Relaxed structures from a DFT study of a Ga dangling bond (backed by three N) near the interface of SiO2 on GaN(1-100)

They can include metastable forms and reference structures, such as a clean host or a free molecule. Learned potentials proposed many of the starting structures, and made any amorphous part.

A reaction's end (Ga80H5N80O70Si35, net moment 1 μB), relaxed in r2SCAN under constraints:
270
Lattice="12.7344 0 0 0 10.3688 0 -0.7418 0.9081 25.2844" pbc="T T T"
N 10.896 4.711 0.413
Ga 10.907 2.738 0.593
N 4.574 4.846 0.628
Ga 1.393 8.049 0.614
N 10.854 9.897 0.644
N 1.467 10.039 0.602
Ga 1.406 2.8 0.685
N 7.715 4.616 0.697
N 1.397 4.753 0.668
Ga 10.934 7.943 0.65
Ga 7.741 8.023 0.691
Ga 4.595 2.889 0.803
Ga 4.551 8.066 0.806
N 4.625 10.02 0.827
Ga 7.734 2.705 0.944
N 7.701 9.992 0.901
Ga 12.522 0.243 1.496
Ga 9.339 5.369 1.544
Ga 12.483 5.429 1.47
N 12.513 2.193 1.573
Ga 2.969 5.485 1.595
N 9.344 7.317 1.624
N 12.548 7.381 1.589
Ga 9.35 0.217 1.722
Ga 2.988 0.287 1.694
N 2.983 2.238 1.683
N 9.408 2.161 1.724
Ga 6.171 5.431 1.652
N 2.922 7.426 1.675
N 6.162 7.375 1.683
Ga 6.151 0.272 1.837
N 6.114 2.211 1.833
N 12.504 4.788 3.347
Ga 12.511 2.826 3.414
N 2.97 4.813 3.434
N 9.348 4.777 3.416
Ga 12.53 8.01 3.424
N 12.527 9.974 3.373
Ga 9.373 2.825 3.52
Ga 2.967 2.857 3.503
N 6.152 4.804 3.493
Ga 2.941 8.028 3.503
Ga 6.159 8.002 3.522
Ga 9.351 7.973 3.463
N 9.352 9.931 3.523
N 2.966 9.985 3.5
Ga 6.149 2.855 3.607
N 6.149 9.951 3.61
Ga 1.35 5.431 4.338
Ga 10.945 5.421 4.345
Ga 10.963 0.225 4.379
Ga 1.351 0.252 4.37
N 1.356 2.207 4.378
N 7.776 2.189 4.446
N 10.962 2.182 4.41
Ga 4.546 5.445 4.4
Ga 7.769 5.424 4.389
N 1.354 7.382 4.412
N 4.54 7.389 4.422
N 7.763 7.368 4.418
N 10.956 7.37 4.387
Ga 4.539 0.25 4.457
Ga 7.771 0.23 4.452
N 4.537 2.204 4.457
Ga 1.359 2.836 6.217
Ga 10.94 2.829 6.236
N 1.36 4.791 6.19
N 4.556 4.795 6.238
N 7.761 4.785 6.23
N 10.935 4.785 6.197
Ga 1.366 8.018 6.248
Ga 10.954 8.008 6.231
N 1.364 9.973 6.211
N 10.949 9.962 6.22
Ga 4.55 2.842 6.273
Ga 7.766 2.831 6.27
Ga 4.543 8.018 6.264
Ga 7.758 8.009 6.255
N 4.542 9.968 6.273
N 7.758 9.961 6.274
N 2.946 2.194 7.145
Ga 2.947 5.431 7.136
Ga 6.163 5.426 7.149
Ga 12.515 5.425 7.147
N 6.16 2.194 7.162
N 9.356 2.191 7.182
N 12.517 2.19 7.156
Ga 9.355 5.419 7.152
N -0.203 7.377 7.201
N 2.948 7.383 7.196
N 6.147 7.376 7.16
N 9.365 7.371 7.153
Ga -0.21 10.604 7.157
Ga 2.943 10.608 7.16
Ga 6.148 10.606 7.159
Ga 9.362 10.604 7.155
Ga -0.228 2.832 8.983
Ga 2.954 2.834 8.967
Ga 6.163 2.837 8.991
Ga 9.341 2.831 9.021
N -0.225 4.788 8.99
N 2.948 4.791 8.969
N 6.167 4.789 8.989
N 9.351 4.78 8.995
Ga 6.141 8.012 8.997
Ga 9.369 8.012 8.983
N -0.212 9.961 8.989
N 2.947 9.966 8.989
N 6.14 9.962 8.981
N 9.351 9.968 8.986
Ga -0.186 8.012 9.055
Ga 2.948 8.02 9.051
N 7.762 7.354 9.85
N 1.365 2.172 9.863
N 4.56 2.18 9.862
N 7.738 2.207 9.949
N 10.93 2.195 9.944
Ga 1.365 5.449 9.91
Ga 4.554 5.434 9.872
Ga 7.766 5.402 9.934
Ga 1.369 10.576 9.935
Ga 4.544 10.59 9.901
Ga 7.735 10.621 9.868
Ga 10.94 10.604 9.911
Ga 10.926 5.407 9.952
N 4.547 7.385 9.962
N 10.948 7.362 9.951
N 1.392 7.394 10.074
Ga 1.37 2.863 11.64
Ga 7.769 8.029 11.634
Ga 4.55 2.838 11.662
N 1.357 4.824 11.721
N 4.557 4.792 11.675
N 10.938 9.946 11.726
N 4.523 9.955 11.722
N 7.718 9.974 11.664
Ga 7.71 2.829 11.812
Ga 10.935 2.842 11.782
N 7.783 4.77 11.795
N 10.902 4.789 11.805
Ga 4.571 8.015 11.822
Ga 10.949 7.996 11.775
N 1.371 9.927 11.759
Ga 1.408 8.002 12.011
N 2.946 2.219 12.527
N -0.169 2.138 12.618
N 9.332 2.14 12.646
Ga 6.14 5.374 12.65
N 6.245 7.328 12.586
N 9.309 7.412 12.646
Ga 9.316 10.575 12.596
N 6.087 2.133 12.718
Ga 2.984 5.409 12.657
Ga -0.216 10.538 12.696
Ga 6.132 10.541 12.654
Ga 2.951 10.611 12.699
Ga -0.218 5.362 12.755
Ga 9.336 5.432 12.813
N -0.253 7.316 12.916
N 3.097 7.364 13.054
H 9.357 2.416 13.631
Si 2.893 2.864 14.17
O 5.995 4.402 14.181
O 2.882 4.452 14.166
Si 6.343 7.953 14.237
O 6.094 9.531 14.171
O 9.139 9.764 14.19
H 2.824 10.216 14.177
Si 0.033 2.753 14.25
Si 5.759 2.83 14.326
O -0.19 4.335 14.259
Si 9.19 8.167 14.254
O -0.265 9.611 14.28
Si 12.124 8.063 14.524
O 9.467 5.025 14.591
H 1.982 8.737 14.661
O 1.508 2.291 14.785
O 4.273 2.346 14.821
O 5.151 7.073 14.883
Si 3.582 7.565 14.888
O 7.799 7.579 14.88
O 10.577 7.74 14.942
O 11.648 1.919 15.065
O 6.681 2.144 15.427
O 3.844 8.97 15.738
O 0.122 7.377 15.783
O 2.827 6.52 15.866
Si 9.367 4.714 16.168
O 7.907 4.134 16.522
Si 11.378 2.3 16.61
O 10.393 3.547 16.615
Si 7.289 2.689 16.817
O 8.286 1.474 17.114
O 9.625 5.89 17.248
O 0.052 2.733 17.259
Si 3.949 9.193 17.347
O 10.803 1.04 17.442
Si 0.092 7.614 17.398
Si 2.783 6.455 17.498
O 0.429 9.19 17.57
O 2.828 10.318 17.687
O 1.242 6.62 17.965
O 3.639 7.737 18.005
O 6.321 2.909 18.072
O 5.327 9.654 18.077
Si 9.371 1.079 18.202
O 3.416 5.122 18.156
O 11.471 7.34 18.216
Si 1.457 10.013 18.496
Si 10.116 6.559 18.631
Si 0.437 2.529 18.814
O 9.023 10.03 18.814
O 0.826 0.992 19.076
O 1.64 3.5 19.139
O 8.924 7.517 19.149
O 9.398 2.242 19.332
O 4.151 2.808 19.339
Si 3.115 4.037 19.334
Si 5.735 2.567 19.526
O 11.937 2.954 19.744
O 1.832 9.034 19.7
Si 5.645 9.867 19.677
O 6.04 1.042 19.924
O 10.441 5.614 19.932
Si 8.56 8.908 19.863
O 6.954 9 20.116
Si 10.591 2.402 20.423
O 4.317 9.558 20.573
O 6.364 3.472 20.721
O 3.187 4.66 20.814
O 3.28 7.221 20.886
Si 2.912 8.774 20.852
O 10.903 0.918 20.952
O 8.171 5.35 21.159
O 5.495 5.886 21.231
O 9.444 9.096 21.223
Si 9.771 5.091 21.323
O 10.089 3.506 21.483
Si 6.689 4.825 21.536
Si 3.892 5.903 21.523
O 12.07 8.988 21.779
Si 10.729 9.918 21.795
O 2.07 9.133 22.172
O 10.358 5.774 22.707
Si 0.587 9.286 22.803
O 3.487 5.813 23.101
O 0.323 10.875 23.118
O 6.69 4.689 23.159
O 10.54 10.436 23.309
O 2.635 0.9 23.845
O 8.218 11.053 23.822
O 8.272 6.606 23.94
O 5.434 11.084 23.887
Si 9.879 6.474 24.099
O 5.633 6.832 24.136
Si 6.898 5.859 24.25
O 0.541 8.425 24.167
Si 9.752 1.044 24.284
Si 1.101 1.295 24.262
O 10.097 2.61 24.362
O 0.79 2.858 24.366
Si 4.04 6.636 24.366
O 10.436 7.937 24.365
Si 6.867 1.181 24.543
Si 4.036 1.312 24.501
O 4.082 2.908 24.544
O 3.477 8.116 24.52
H 7.053 8.737 24.467
O 6.963 2.754 24.662
H 0.687 6.002 24.987

A reaction's end (Ga80H5N80O70Si35, net moment 1 μB), relaxed in r2SCAN:
270
Lattice="12.7344 0 0 0 10.3688 0 -0.7418 0.9081 25.2844" pbc="T T T"
N 10.898 4.708 0.413
Ga 10.909 2.735 0.593
N 4.577 4.844 0.632
Ga 10.936 7.94 0.65
Ga 1.396 8.049 0.611
N 10.855 9.894 0.646
N 1.467 10.039 0.603
Ga 1.407 2.801 0.688
N 7.717 4.615 0.698
N 1.399 4.753 0.67
Ga 7.742 8.02 0.694
Ga 4.597 2.888 0.806
Ga 4.553 8.064 0.805
N 4.625 10.019 0.83
Ga 7.736 2.704 0.948
N 7.702 9.989 0.905
Ga 12.523 0.243 1.498
Ga 9.342 5.367 1.544
Ga 12.485 5.429 1.471
N 12.514 2.193 1.575
Ga 2.971 5.485 1.597
N 9.346 7.315 1.626
N 12.551 7.381 1.59
Ga 9.351 0.215 1.725
Ga 2.989 0.287 1.695
N 2.985 2.238 1.686
N 9.41 2.16 1.727
Ga 6.174 5.431 1.654
N 2.923 7.427 1.676
N 6.163 7.374 1.686
Ga 6.151 0.271 1.84
N 6.115 2.21 1.836
N 12.506 4.79 3.349
Ga 12.512 2.828 3.416
N 2.972 4.815 3.436
N 9.35 4.778 3.418
Ga 12.533 8.012 3.426
N 12.53 9.976 3.376
Ga 9.375 2.826 3.522
Ga 2.968 2.859 3.506
N 6.154 4.806 3.495
Ga 2.942 8.03 3.505
Ga 6.16 8.003 3.524
Ga 9.353 7.974 3.465
N 9.354 9.932 3.527
N 2.967 9.986 3.503
Ga 6.15 2.857 3.61
N 6.149 9.952 3.613
Ga 1.352 5.434 4.341
Ga 10.947 5.424 4.346
Ga 10.965 0.227 4.383
Ga 1.353 0.254 4.374
N 1.358 2.21 4.382
N 7.777 2.191 4.448
N 10.964 2.184 4.413
Ga 4.548 5.447 4.402
Ga 7.77 5.426 4.39
N 1.356 7.385 4.415
N 4.541 7.392 4.427
N 7.765 7.37 4.42
N 10.959 7.373 4.39
Ga 7.772 0.232 4.453
Ga 4.54 0.252 4.462
N 4.538 2.206 4.461
Ga 1.362 2.84 6.221
Ga 10.942 2.833 6.239
N 1.363 4.796 6.193
N 4.557 4.8 6.24
N 7.761 4.789 6.231
N 10.937 4.79 6.2
Ga 10.956 8.013 6.235
N 1.367 9.978 6.216
N 10.952 9.967 6.226
Ga 4.551 2.846 6.277
Ga 7.767 2.835 6.271
Ga 1.369 8.023 6.252
Ga 4.545 8.022 6.269
Ga 7.758 8.014 6.258
N 4.543 9.972 6.279
N 7.758 9.965 6.275
Ga 2.949 5.437 7.139
Ga 12.517 5.431 7.148
N 2.948 2.2 7.151
N 6.162 2.199 7.165
N 9.357 2.196 7.183
N 12.52 2.195 7.16
Ga 6.165 5.431 7.15
Ga 9.356 5.425 7.152
N -0.2 7.383 7.207
N 2.95 7.39 7.205
N 6.147 7.381 7.167
N 9.365 7.376 7.156
Ga -0.205 10.609 7.163
Ga 2.945 10.614 7.169
Ga 6.15 10.611 7.163
Ga 9.362 10.608 7.156
Ga -0.225 2.839 8.986
Ga 2.957 2.841 8.973
Ga 6.165 2.843 8.994
Ga 9.341 2.837 9.021
N -0.222 4.796 8.992
N 2.95 4.799 8.973
N 6.169 4.795 8.99
N 9.35 4.787 8.993
Ga 6.14 8.02 9.006
Ga 9.367 8.019 8.986
N -0.204 9.97 8.998
N 2.95 9.974 9.001
N 6.144 9.969 8.984
N 9.348 9.974 8.985
Ga -0.183 8.021 9.061
Ga 2.951 8.028 9.062
N 1.368 2.18 9.87
N 4.563 2.189 9.867
N 10.931 2.204 9.941
Ga 4.558 5.443 9.872
Ga 7.766 5.409 9.935
Ga 10.925 5.417 9.947
Ga 1.367 5.459 9.912
N 7.761 7.361 9.86
Ga 4.548 10.599 9.91
Ga 7.736 10.625 9.877
Ga 10.939 10.614 9.904
N 7.74 2.213 9.953
N 4.547 7.392 9.978
N 10.948 7.37 9.95
Ga 1.378 10.586 9.956
N 1.396 7.405 10.088
Ga 1.376 2.871 11.646
Ga 7.766 8.034 11.646
Ga 4.551 2.847 11.666
N 1.358 4.836 11.723
N 4.562 4.807 11.675
N 4.54 9.958 11.728
N 7.721 9.98 11.676
N 10.933 9.959 11.713
Ga 7.712 2.834 11.816
Ga 10.933 2.852 11.777
N 7.784 4.776 11.795
N 10.9 4.798 11.796
Ga 4.572 8.028 11.842
Ga 10.947 8.011 11.771
N 1.376 9.941 11.797
Ga 1.404 8.018 12.026
N 2.951 2.237 12.538
N 9.334 2.146 12.649
N -0.171 2.16 12.619
Ga 2.985 5.431 12.643
N 6.242 7.333 12.613
N 9.313 7.417 12.649
Ga 9.321 10.579 12.604
N 6.087 2.142 12.723
Ga -0.224 5.378 12.741
Ga 6.145 5.378 12.654
Ga 6.136 10.548 12.668
Ga -0.231 10.56 12.691
Ga 9.339 5.436 12.81
Ga 2.976 10.6 12.786
N -0.255 7.324 12.912
N 3.091 7.386 13.102
H 9.361 2.43 13.632
Si 0.025 2.794 14.245
Si 2.907 2.908 14.167
O 6.005 4.409 14.188
O 2.936 4.493 14.161
O 6.102 9.542 14.194
O -0.386 9.616 14.247
O 9.163 9.756 14.197
Si 5.761 2.838 14.331
O -0.224 4.371 14.256
Si 6.362 7.966 14.259
Si 9.203 8.16 14.262
Si 12.101 8.062 14.515
O 9.464 5.008 14.583
O 1.508 2.393 14.784
O 4.271 2.366 14.833
Si 3.615 7.513 14.885
O 7.813 7.582 14.895
O 5.189 7.095 14.952
O 10.572 7.691 14.958
O 11.662 1.933 15.061
O 6.676 2.135 15.426
H 1.15 10.301 15.517
H 1.837 10.546 15.621
O 3.678 8.963 15.672
O 2.822 6.486 15.842
O 0.16 7.435 15.766
Si 9.368 4.703 16.16
O 7.912 4.117 16.509
Si 11.382 2.293 16.609
O 10.405 3.548 16.618
Si 7.278 2.684 16.817
O 8.253 1.46 17.138
O 9.604 5.878 17.245
O 0.056 2.699 17.274
Si 3.912 9.177 17.291
O 10.786 1.03 17.418
Si 0.09 7.613 17.391
Si 2.777 6.432 17.475
O 0.394 9.186 17.622
O 2.828 10.3 17.726
O 1.239 6.607 17.941
O 3.641 7.717 17.956
O 5.313 9.629 17.997
O 6.301 2.943 18.06
O 3.41 5.108 18.148
Si 9.366 1.071 18.199
O 11.468 7.304 18.188
Si 1.449 9.994 18.525
Si 10.112 6.539 18.623
Si 0.44 2.509 18.83
O 9.045 10.017 18.812
O 0.837 0.978 19.115
O 1.637 3.49 19.138
O 8.93 7.505 19.148
O 9.403 2.236 19.327
Si 3.108 4.034 19.337
O 4.149 2.81 19.36
Si 5.734 2.564 19.514
Si 5.637 9.852 19.601
O 1.825 8.988 19.705
O 6.045 1.025 19.847
O 11.939 2.942 19.755
O 10.44 5.598 19.928
Si 8.558 8.897 19.852
O 6.945 8.988 20.059
Si 10.588 2.391 20.426
O 4.314 9.564 20.515
O 6.378 3.435 20.727
O 3.16 4.673 20.81
Si 2.923 8.775 20.848
O 3.317 7.232 20.91
O 10.892 0.906 20.953
O 8.171 5.334 21.155
O 5.494 5.847 21.227
O 9.43 9.087 21.224
Si 9.771 5.08 21.321
O 10.086 3.495 21.486
Si 6.695 4.796 21.538
Si 3.895 5.892 21.53
O 12.07 8.987 21.779
Si 10.72 9.907 21.796
O 2.08 9.152 22.165
O 10.357 5.768 22.704
Si 0.592 9.293 22.796
O 3.489 5.798 23.108
O 0.322 10.88 23.116
O 6.7 4.677 23.162
O 10.537 10.427 23.311
O 2.635 0.902 23.848
O 8.218 11.05 23.824
O 8.274 6.603 23.939
O 5.434 11.082 23.89
Si 9.881 6.469 24.097
O 5.635 6.823 24.13
Si 6.902 5.852 24.248
O 0.552 8.431 24.16
Si 9.753 1.04 24.285
Si 1.1 1.297 24.263
O 10.1 2.605 24.363
O 0.79 2.86 24.368
Si 4.043 6.629 24.368
O 10.441 7.931 24.366
Si 6.868 1.178 24.547
Si 4.037 1.312 24.504
O 4.084 2.908 24.547
O 3.482 8.11 24.52
H 7.05 8.731 24.47
O 6.963 2.751 24.667
H 0.689 6 24.988

A reaction's end (Ga80H5N80O70Si35, net moment 1 μB), relaxed in r2SCAN:
270
Lattice="12.7344 0 0 0 10.3688 0 -0.7418 0.9081 25.2844" pbc="T T T"
N 10.896 4.711 0.413
Ga 10.908 2.738 0.593
N 4.576 4.848 0.633
Ga 10.935 7.944 0.65
Ga 1.395 8.052 0.613
N 10.855 9.898 0.647
N 1.467 10.041 0.602
Ga 1.407 2.803 0.687
N 7.715 4.618 0.698
N 1.399 4.756 0.67
Ga 7.742 8.024 0.694
Ga 4.597 2.891 0.805
Ga 4.553 8.068 0.806
N 4.625 10.022 0.829
Ga 7.736 2.707 0.947
N 7.702 9.993 0.904
Ga 12.523 0.246 1.497
Ga 9.341 5.371 1.544
Ga 12.484 5.432 1.47
N 12.514 2.196 1.574
Ga 2.97 5.488 1.597
N 9.345 7.319 1.626
N 12.55 7.384 1.59
Ga 9.351 0.219 1.724
Ga 2.989 0.29 1.695
N 2.985 2.241 1.685
N 9.409 2.163 1.727
Ga 6.173 5.434 1.655
N 2.923 7.43 1.677
N 6.163 7.377 1.686
Ga 6.152 0.274 1.839
N 6.115 2.213 1.835
N 12.506 4.793 3.349
Ga 12.512 2.831 3.415
N 2.972 4.818 3.437
N 9.349 4.782 3.418
Ga 12.532 8.015 3.426
N 12.529 9.979 3.375
Ga 9.374 2.829 3.522
Ga 2.968 2.862 3.505
N 6.154 4.809 3.495
Ga 2.942 8.033 3.505
Ga 6.16 8.007 3.525
Ga 9.352 7.978 3.466
N 9.353 9.935 3.527
N 2.967 9.99 3.502
Ga 6.151 2.86 3.61
N 6.149 9.956 3.613
Ga 1.352 5.436 4.34
Ga 10.947 5.427 4.346
Ga 10.964 0.23 4.381
Ga 1.353 0.257 4.373
N 1.357 2.213 4.38
N 7.777 2.194 4.448
N 10.964 2.187 4.412
Ga 7.77 5.429 4.391
Ga 4.548 5.45 4.403
N 1.356 7.388 4.415
N 4.541 7.395 4.427
N 7.764 7.373 4.422
N 10.958 7.376 4.39
Ga 7.771 0.235 4.455
Ga 4.541 0.255 4.46
N 4.538 2.21 4.46
Ga 1.361 2.843 6.219
Ga 10.941 2.837 6.237
N 1.362 4.799 6.192
N 4.558 4.803 6.241
N 7.761 4.792 6.232
N 10.936 4.793 6.199
Ga 10.955 8.016 6.234
N 1.367 9.981 6.214
N 10.95 9.969 6.224
Ga 4.551 2.849 6.276
Ga 7.766 2.838 6.272
Ga 1.369 8.025 6.252
Ga 4.545 8.025 6.269
Ga 7.758 8.017 6.259
N 4.544 9.975 6.277
N 7.758 9.968 6.277
N 2.948 2.203 7.148
Ga 2.949 5.44 7.139
Ga 12.516 5.434 7.147
N 6.162 2.202 7.165
N 9.356 2.199 7.183
N 12.519 2.198 7.157
Ga 6.164 5.435 7.152
Ga 9.356 5.428 7.153
N -0.2 7.386 7.205
N 2.95 7.392 7.204
N 6.147 7.385 7.169
N 9.365 7.379 7.157
Ga -0.207 10.612 7.159
Ga 2.945 10.617 7.165
Ga 6.149 10.614 7.164
Ga 9.362 10.612 7.157
Ga -0.227 2.842 8.983
Ga 2.956 2.844 8.97
Ga 6.164 2.847 8.994
Ga 9.341 2.84 9.022
N -0.223 4.799 8.991
N 2.951 4.802 8.973
N 6.168 4.799 8.992
N 9.351 4.79 8.995
Ga 6.14 8.023 9.008
Ga 9.368 8.022 8.987
N -0.208 9.972 8.992
N 2.951 9.977 8.995
N 6.142 9.972 8.987
N 9.349 9.977 8.989
Ga -0.183 8.024 9.059
Ga 2.952 8.032 9.06
N 1.366 2.184 9.863
N 4.562 2.192 9.866
N 10.93 2.206 9.941
Ga 4.556 5.448 9.875
Ga 7.766 5.412 9.936
Ga 10.926 5.419 9.95
Ga 1.366 5.462 9.91
N 7.762 7.364 9.861
Ga 1.374 10.588 9.941
Ga 4.547 10.601 9.91
Ga 7.735 10.629 9.877
Ga 10.94 10.616 9.907
N 7.739 2.216 9.953
N 4.546 7.398 9.982
N 10.95 7.373 9.951
N 1.397 7.407 10.084
Ga 1.373 2.877 11.639
Ga 7.77 8.038 11.646
Ga 4.549 2.853 11.664
N 1.357 4.84 11.72
N 4.559 4.811 11.678
N 4.526 9.966 11.731
N 7.718 9.983 11.677
N 10.939 9.96 11.72
Ga 7.71 2.838 11.816
Ga 10.935 2.855 11.778
N 7.784 4.78 11.796
N 10.902 4.801 11.8
Ga 4.57 8.032 11.849
Ga 10.952 8.012 11.773
N 1.378 9.943 11.768
Ga 1.406 8.022 12.022
N 2.947 2.237 12.523
N -0.169 2.158 12.615
N 9.334 2.151 12.647
N 6.246 7.338 12.61
Ga 9.321 10.586 12.6
N 6.086 2.144 12.721
Ga -0.22 5.378 12.748
Ga 2.981 5.429 12.65
Ga 6.145 5.382 12.655
N 9.317 7.423 12.652
Ga -0.216 10.557 12.691
Ga 2.958 10.624 12.726
Ga 6.131 10.55 12.669
Ga 9.339 5.441 12.813
N -0.249 7.328 12.911
N 3.095 7.382 13.116
H 9.362 2.43 13.631
Si 0.025 2.78 14.245
Si 2.897 2.886 14.162
O 6 4.41 14.186
O 2.902 4.473 14.156
O 6.09 9.539 14.192
O 9.164 9.771 14.196
H 2.854 10.29 14.208
Si 5.758 2.839 14.329
O -0.209 4.36 14.256
Si 6.368 7.966 14.258
Si 9.213 8.175 14.262
O -0.299 9.622 14.26
Si 12.13 8.073 14.518
O 9.46 5.02 14.587
O 1.503 2.347 14.782
O 4.27 2.364 14.823
O 5.208 7.073 14.946
Si 3.631 7.485 14.901
O 7.823 7.596 14.894
O 10.592 7.728 14.953
O 11.649 1.934 15.057
O 6.671 2.139 15.428
H 1.498 10.408 15.583
O 3.704 8.916 15.709
O 0.169 7.405 15.761
O 2.848 6.453 15.861
Si 9.359 4.706 16.163
O 7.901 4.121 16.512
Si 11.374 2.296 16.605
O 10.392 3.548 16.616
Si 7.273 2.685 16.82
O 8.255 1.464 17.133
O 9.599 5.881 17.246
O 0.047 2.713 17.267
Si 3.913 9.158 17.316
O 10.784 1.034 17.422
Si 0.097 7.594 17.384
Si 2.784 6.414 17.494
O 0.402 9.168 17.603
O 2.823 10.291 17.712
O 1.24 6.588 17.944
O 3.634 7.703 17.991
O 5.311 9.616 18.021
O 6.3 2.932 18.068
Si 9.363 1.074 18.2
O 3.417 5.092 18.169
O 11.474 7.294 18.185
Si 1.444 9.989 18.511
Si 10.113 6.54 18.623
Si 0.432 2.507 18.821
O 9.033 10.022 18.816
O 0.817 0.97 19.091
O 1.638 3.473 19.144
O 8.937 7.51 19.149
O 9.398 2.238 19.329
O 4.148 2.792 19.373
Si 3.108 4.016 19.352
Si 5.735 2.553 19.523
Si 5.638 9.843 19.622
O 1.82 8.998 19.705
O 11.935 2.942 19.75
O 6.047 1.016 19.864
O 10.437 5.598 19.928
Si 8.559 8.899 19.857
O 6.947 8.98 20.076
Si 10.585 2.393 20.425
O 4.313 9.549 20.532
O 6.376 3.433 20.732
O 3.158 4.654 20.826
Si 2.915 8.766 20.848
O 3.294 7.217 20.904
O 10.892 0.908 20.953
O 8.166 5.335 21.155
O 5.486 5.846 21.227
O 9.432 9.09 21.227
Si 9.767 5.082 21.321
O 10.085 3.497 21.487
Si 6.689 4.798 21.538
Si 3.886 5.886 21.532
O 12.068 8.987 21.781
Si 10.721 9.91 21.798
O 2.076 9.143 22.168
O 10.353 5.77 22.703
Si 0.59 9.29 22.799
O 3.485 5.801 23.111
O 0.323 10.88 23.116
O 6.696 4.681 23.163
O 10.539 10.431 23.312
O 2.636 0.903 23.847
O 8.218 11.053 23.824
O 8.272 6.607 23.939
O 5.434 11.086 23.889
Si 9.879 6.472 24.097
O 5.633 6.828 24.13
Si 6.9 5.856 24.248
O 0.548 8.431 24.164
Si 9.752 1.044 24.286
Si 1.101 1.298 24.262
O 10.099 2.609 24.364
O 0.79 2.861 24.367
Si 4.041 6.633 24.369
O 10.438 7.935 24.365
Si 6.868 1.181 24.546
Si 4.037 1.315 24.504
O 4.084 2.911 24.546
O 3.48 8.114 24.521
H 7.05 8.735 24.471
O 6.964 2.754 24.666
H 0.689 6.005 24.989
